Relaxed point defects in La2Ti2O7 (P21)

Each is one defect in a periodic cell, named by the atoms that it adds and removes. Nearby atoms may have rearranged, and its site needn't be the most stable one. Unless it was free, the lattice is the bulk crystal's, which may come from another functional.

Pd in place of one Ti atom (La16O56PdTi15, charge +1, atomic moments summing to 0.9 μB), loosely relaxed in r2SCAN:
88
Lattice="7.784 -5.5638 -0.0024 7.784 5.5638 -0.0024 -1.9456 0 12.9324" pbc="T T T"
O 10.808 -1.363 0.778
O 3.014 -1.326 0.819
O 6.705 -1.278 0.897
O 6.705 4.279 0.902
La 8.773 -0.028 1.042
La 0.976 -0.009 1.06
O 6.914 -3.956 1.199
O 6.951 1.605 1.189
O 10.569 1.505 1.319
La 4.861 0.236 1.434
La 12.626 0.205 1.427
O 2.781 1.494 1.372
Ti 10.678 3.01 2.246
Ti 6.841 -2.488 2.301
Ti 10.697 -2.52 2.252
Ti 6.839 3.059 2.305
O 4.848 -2.652 2.502
O 8.756 -2.065 2.523
O 4.871 2.846 2.476
O 8.773 3.502 2.542
O 6.452 -0.677 3.55
O 11.068 -0.674 3.509
O 3.33 -0.589 3.486
O 6.432 4.873 3.533
O 6.94 -3.41 4.061
O 2.784 2.216 4.081
O 6.955 2.152 4.063
O 10.589 2.176 4.08
Ti 6.802 -5.139 4.931
Ti 6.842 0.432 4.945
Ti 10.738 0.437 4.918
La 4.885 -2.297 4.978
Pd 2.959 0.505 5.044
La 4.886 3.3 4.972
O 0.957 0.178 5.051
O 8.765 0.219 5.07
La 8.75 -2.316 5.198
La 8.776 3.243 5.208
O 12.652 0.837 5.259
O 4.885 0.88 5.314
O 3.182 -1.071 6.215
O 6.607 -1.019 6.244
O 10.928 -1.015 6.229
O 6.593 4.565 6.251
O 7.032 -3.804 6.691
O 2.647 1.692 6.662
O 7.04 1.753 6.684
O 10.484 1.764 6.725
O 8.779 -1.969 7.659
La 12.655 0.461 7.732
O 8.754 3.605 7.683
La 4.876 0.443 7.78
O 4.853 2.982 7.814
O 4.864 -2.567 7.876
Ti 6.825 -2.372 7.999
Ti 10.699 -2.314 8.034
La 0.947 0.469 7.994
La 8.761 0.473 7.958
Ti 6.828 3.191 8.003
Ti 2.892 -2.376 8.06
O 6.696 -0.653 8.875
O 3.035 -0.625 8.852
O 10.845 -0.643 8.868
O 6.662 4.901 8.891
O 7.178 -3.493 9.392
O 2.579 2.091 9.393
O 7.162 2.062 9.386
O 10.332 2.088 9.448
O 8.767 0.042 10.447
O 4.869 0.682 10.404
O 12.647 0.7 10.412
O 0.975 0.06 10.462
Ti 6.796 0.262 10.64
Ti 2.935 0.242 10.688
Ti 10.717 0.248 10.709
Ti -1.003 0.267 10.653
La 8.791 -2.559 11.477
La 8.79 3.015 11.531
O 3.056 -1.284 11.603
O 10.847 -1.282 11.615
O 6.696 -1.197 11.747
O 6.69 4.371 11.759
La 4.848 -2.801 11.883
La 4.848 2.747 11.882
O 6.928 -4.068 12.043
O 6.933 1.491 12.029
O 2.813 1.437 12.14
O 10.601 1.43 12.16

Pd in place of one Ti atom (La16O56PdTi15, charge +3, atomic moments summing to 2.6 μB), loosely relaxed in r2SCAN:
88
Lattice="7.784 -5.5638 -0.0024 7.784 5.5638 -0.0024 -1.9456 0 12.9324" pbc="T T T"
O 10.845 -1.343 0.748
O 3.004 -1.303 0.803
O 6.717 -1.279 0.909
O 6.654 4.263 0.928
La 0.922 -0.045 1.045
La 8.779 -0.002 1.039
O 6.936 -3.956 1.16
O 6.942 1.59 1.189
O 10.574 1.556 1.266
La 4.867 0.203 1.427
La 12.644 0.287 1.405
O 2.697 1.568 1.427
Ti 10.694 3.044 2.24
Ti 6.778 -2.52 2.298
Ti 6.898 3.053 2.331
Pd 10.715 -2.386 2.377
O 4.871 -2.731 2.452
O 8.775 -2.01 2.541
O 4.83 2.713 2.467
O 8.746 3.461 2.511
O 11.082 -0.688 3.444
O 6.445 -0.74 3.548
O 3.29 -0.63 3.465
O 6.452 4.802 3.551
O 6.963 -3.446 4.027
O 10.589 2.161 4.048
O 6.919 2.13 4.051
O 2.786 2.216 4.115
Ti 6.809 -5.16 4.92
Ti 2.93 0.405 4.928
Ti 6.78 0.405 4.932
La 4.869 -2.329 4.998
Ti 10.699 0.452 4.954
La 4.873 3.263 5.019
O 0.976 0.2 5.066
O 8.761 0.229 5.056
La 8.735 -2.316 5.224
O 12.648 0.796 5.232
La 8.762 3.213 5.209
O 4.866 0.825 5.265
O 3.133 -1.03 6.194
O 10.904 -1.014 6.214
O 6.597 -1.015 6.252
O 6.602 4.549 6.26
O 7.033 -3.801 6.67
O 10.483 1.727 6.66
O 2.694 1.753 6.681
O 7.035 1.763 6.672
O 8.755 -1.969 7.685
La 12.651 0.446 7.735
La 4.862 0.451 7.742
O 8.764 3.579 7.671
O 4.859 -2.574 7.821
O 4.863 3.001 7.818
La 0.97 0.461 7.939
Ti 2.904 -2.366 8.027
Ti 6.821 -2.371 7.997
Ti 10.688 -2.366 8.005
La 8.755 0.48 7.958
Ti 6.83 3.196 8.005
O 6.674 -0.664 8.889
O 3.047 -0.647 8.858
O 10.831 -0.642 8.86
O 6.686 4.903 8.892
O 7.165 -3.498 9.39
O 7.138 2.049 9.378
O 2.565 2.085 9.41
O 10.369 2.079 9.406
O 0.976 0.036 10.439
O 8.763 0.077 10.439
O 4.845 0.691 10.421
O 12.671 0.7 10.416
Ti -0.995 0.262 10.647
Ti 6.758 0.294 10.629
Ti 2.927 0.237 10.693
Ti 10.741 0.271 10.669
La 8.778 -2.512 11.313
La 8.784 3.016 11.542
O 3.063 -1.27 11.636
O 10.823 -1.251 11.611
O 6.71 -1.167 11.746
O 6.667 4.379 11.766
La 4.888 -2.779 11.863
La 4.809 2.76 11.885
O 6.91 1.507 12.031
O 7.014 -4.072 12.058
O 10.615 1.453 12.129
O 2.736 1.44 12.153
